Relaxed structures from a DFT study of these cases:
- Sb in place of one Ti atom 1.3 Å below the Al-terminated γ-TiAl(110) surface; indices of the four-atom cell
- Sb in place of one Ti atom 4.2 Å below the Al-terminated γ-TiAl(110) surface; indices of the four-atom cell

They can include metastable forms, forms that only their symmetry keeps from distorting, and reference structures, such as a clean host or a free molecule. Many lattices were held, and may come from another functional. Learned potentials proposed many of the starting structures, and made any amorphous part.

A slab (30 Al, 1 Sb and 23 Ti atoms), relaxed in rev-vdW-DF2 with the first 18 atoms held:
54
Lattice="8.5959 0 0 -2.7507 7.9604 0 0 0 24.7" pbc="T T F"
Al 4.298 0 5.5
Al -0.459 1.327 5.5
Al 3.381 2.654 5.5
Al -1.375 3.98 5.5
Al 2.464 5.307 5.5
Al -2.292 6.634 5.5
Ti 1.92 0.663 6.904
Ti 5.759 1.99 6.904
Ti 1.003 3.317 6.904
Ti 4.842 4.644 6.904
Ti 0.086 5.97 6.904
Ti 3.925 7.297 6.904
Al 4.298 0 8.307
Al -0.459 1.327 8.307
Al 3.381 2.654 8.307
Al -1.375 3.98 8.307
Al 2.464 5.307 8.307
Al -2.292 6.634 8.307
Ti 1.919 0.661 9.714
Ti 5.774 1.992 9.734
Ti 4.828 4.641 9.734
Ti 0.087 5.972 9.714
Ti 3.926 7.297 9.713
Ti 1.003 3.317 9.755
Al 4.288 0.005 11.109
Al -0.442 1.336 11.117
Al 3.369 2.646 11.125
Al -1.362 3.986 11.126
Al 2.449 5.296 11.118
Al -2.282 6.627 11.109
Ti 1.899 0.664 12.496
Ti 5.809 2 12.498
Ti 4.794 4.631 12.498
Ti 0.108 5.968 12.497
Ti 3.926 7.296 12.451
Ti 1.003 3.316 12.671
Al 8.107 1.294 13.925
Al 3.416 2.655 13.908
Al 7.187 3.978 13.909
Al 2.496 5.339 13.925
Al -2.26 6.65 13.89
Al 1.517 7.943 13.889
Ti 3.926 7.297 15.241
Ti 1.909 0.755 15.334
Ti 5.646 1.944 15.271
Ti 4.957 4.688 15.271
Ti 0.098 5.878 15.334
Sb 1.003 3.316 15.849
Al -2.271 6.672 16.623
Al 1.528 7.921 16.622
Al 7.861 1.219 16.747
Al 2.742 5.415 16.747
Al 3.645 2.779 16.757
Al 6.958 3.854 16.759

A slab (30 Al, 1 Sb and 23 Ti atoms), relaxed in rev-vdW-DF2 with the first 18 atoms held:
54
Lattice="8.5959 0 0 -2.7507 7.9604 0 0 0 24.7" pbc="T T F"
Al 4.298 0 5.5
Al -0.459 1.327 5.5
Al 3.381 2.654 5.5
Al -1.375 3.98 5.5
Al 2.464 5.307 5.5
Al -2.292 6.634 5.5
Ti 1.92 0.663 6.904
Ti 5.759 1.99 6.904
Ti 1.003 3.317 6.904
Ti 4.842 4.644 6.904
Ti 0.086 5.97 6.904
Ti 3.925 7.297 6.904
Al 4.298 0 8.307
Al -0.459 1.327 8.307
Al 3.381 2.654 8.307
Al -1.375 3.98 8.307
Al 2.464 5.307 8.307
Al -2.292 6.634 8.307
Ti 1.959 0.665 9.727
Ti 0.964 3.315 9.727
Ti 4.851 4.661 9.706
Ti 0.086 5.97 9.706
Ti 3.916 7.279 9.706
Ti 5.76 1.99 9.827
Al -0.379 1.317 11.086
Al 3.302 2.663 11.086
Al -1.322 4.045 11.106
Al 2.473 5.316 11.129
Al 6.296 6.624 11.129
Al 1.495 7.895 11.106
Ti 1.841 0.635 12.531
Sb 5.76 1.989 12.539
Ti 1.083 3.343 12.531
Ti 4.84 4.57 12.537
Ti 0.087 5.969 12.541
Ti 3.929 7.369 12.536
Al -0.365 1.311 14.007
Al 3.29 2.666 14.007
Al -1.319 4.056 13.99
Al 2.466 5.312 13.972
Al 6.303 6.626 13.971
Al 1.494 7.881 13.99
Ti 5.761 1.988 15.265
Ti 1.982 0.669 15.419
Ti 0.943 3.307 15.419
Ti 4.849 4.674 15.415
Ti 3.922 7.263 15.416
Ti 0.087 5.968 15.462
Al 4.333 0.018 16.713
Al 8.114 1.311 16.699
Al 3.407 2.665 16.698
Al 7.189 3.959 16.713
Al 2.466 5.287 16.713
Al -2.292 6.649 16.713
